Relaxed point defects in Ta3Si (P42/n)

Each is one defect in a periodic cell, named by the atoms that it adds and removes. Nearby atoms may have rearranged, and its site needn't be the most stable one. Unless it was free, the lattice is the bulk crystal's, which may come from another functional.

Rh in place of one Ta atom (RhSi16Ta47), relaxed in r2SCAN:
64
Lattice="0 0 10.3873 0 -10.1682 -5.1936 10.1682 0 5.1936" pbc="T T T"
Ta 2.733 -9.115 -2.723
Si 0.465 -7.923 -2.437
Ta 5.458 -9.538 -1.229
Si 2.848 -9.696 -0.157
Si 2.21 -5.459 -0.222
Ta 1.063 -7.769 0.117
Ta 4.007 -7.417 0.133
Ta 0.365 -4.423 1.208
Ta 3.429 -3.558 1.167
Ta 1.677 -1.502 1.179
Ta 9.536 -9.787 1.379
Ta 5.72 -5.457 1.365
Ta 6.598 -8.501 1.451
Ta 8.643 -6.764 1.456
Ta 2.346 -6.128 2.424
Ta 2.734 -9.127 2.475
Si 5.545 -2.829 2.454
Ta 7.785 -4.036 2.712
Si 0.466 -7.926 2.752
Si 4.62 -7.316 2.755
Ta 1.508 -3.415 3.742
Ta 3.547 -1.667 3.747
Ta 4.447 -4.709 3.816
Ta 0.634 -0.366 3.84
Ta 9.773 -5.702 3.944
Ta 5.458 -9.542 3.969
Ta 8.503 -8.642 4.06
Ta 6.75 -6.606 4.055
Si 2.858 -9.727 5.032
Si 2.239 -5.542 5.024
Ta 6.155 -2.72 5.08
Ta 9.135 -2.356 5.079
Ta 1.07 -7.818 5.329
Ta 4.029 -7.436 5.316
Si 7.936 -4.615 5.348
Si 7.335 -0.455 5.35
Ta 3.446 -3.554 6.31
Ta 1.682 -1.516 6.308
Ta 0.381 -4.474 6.447
Ta 4.708 -0.637 6.424
Ta 9.551 -9.799 6.57
Ta 6.609 -8.503 6.648
Ta 8.657 -6.747 6.636
Ta 5.727 -5.453 6.565
Si 5.548 -2.83 7.642
Si 9.711 -2.23 7.65
Ta 2.361 -6.122 7.655
Si 4.623 -7.319 7.947
Ta 7.828 -4.022 7.918
Ta 7.452 -1.046 7.923
Rh 1.56 -3.38 8.939
Ta 3.484 -1.734 8.929
Ta 4.488 -4.71 9.003
Ta 0.627 -0.35 9.023
Ta 8.501 -8.642 9.242
Ta 6.754 -6.617 9.245
Ta 9.8 -5.725 9.163
Ta 6.137 -2.732 10.265
Ta 9.132 -2.376 10.321
Si 7.932 -4.639 10.545
Si 7.333 -0.463 10.553
Ta 4.717 -0.641 11.608
Si 9.781 -2.318 12.904
Ta 7.478 -1.068 13.111

Rh in place of one Si atom (RhSi15Ta48), relaxed in r2SCAN:
64
Lattice="0 0 10.3873 0 -10.1682 -5.1936 10.1682 0 5.1936" pbc="T T T"
Ta 2.804 -9.104 -2.753
Rh 0.523 -7.881 -2.517
Ta 5.453 -9.529 -1.22
Si 2.856 -9.702 -0.171
Si 2.226 -5.54 -0.152
Ta 4.032 -7.425 0.136
Ta 1.048 -7.816 0.152
Ta 3.415 -3.559 1.142
Ta 0.366 -4.437 1.234
Ta 1.674 -1.505 1.165
Ta 9.494 -9.815 1.373
Ta 5.716 -5.45 1.376
Ta 6.577 -8.514 1.46
Ta 8.602 -6.765 1.474
Si 5.542 -2.854 2.437
Ta 2.748 -9.102 2.468
Ta 2.344 -6.138 2.492
Ta 7.811 -4.022 2.729
Si 0.454 -7.941 2.751
Si 4.628 -7.301 2.774
Ta 1.516 -3.416 3.746
Ta 3.568 -1.668 3.73
Ta 4.441 -4.706 3.828
Ta 0.665 -0.397 3.816
Ta 5.447 -9.529 3.972
Ta 8.503 -8.643 4.046
Ta 9.794 -5.702 3.975
Ta 6.776 -6.601 4.054
Si 2.857 -9.724 5.024
Si 2.217 -5.543 5.041
Ta 6.141 -2.733 5.062
Ta 9.113 -2.342 5.062
Ta 1.062 -7.844 5.273
Ta 4.017 -7.434 5.335
Si 7.941 -4.612 5.364
Si 7.305 -0.46 5.352
Ta 3.414 -3.557 6.333
Ta 1.674 -1.517 6.326
Ta 0.36 -4.472 6.448
Ta 4.707 -0.649 6.416
Ta 9.539 -9.805 6.55
Ta 5.741 -5.445 6.565
Ta 6.611 -8.501 6.656
Ta 8.658 -6.741 6.651
Si 5.547 -2.852 7.628
Si 9.703 -2.23 7.63
Ta 2.416 -6.113 7.675
Ta 7.814 -4.021 7.937
Ta 7.434 -1.052 7.928
Si 4.664 -7.302 7.965
Ta 1.535 -3.418 8.929
Ta 3.571 -1.671 8.919
Ta 4.456 -4.7 9.027
Ta 0.64 -0.371 9.017
Ta 9.803 -5.726 9.177
Ta 8.502 -8.653 9.255
Ta 6.769 -6.592 9.261
Ta 6.145 -2.737 10.261
Ta 9.112 -2.35 10.259
Si 7.32 -0.453 10.546
Si 7.942 -4.622 10.56
Ta 4.723 -0.643 11.608
Si 9.718 -2.236 12.825
Ta 7.436 -1.06 13.107
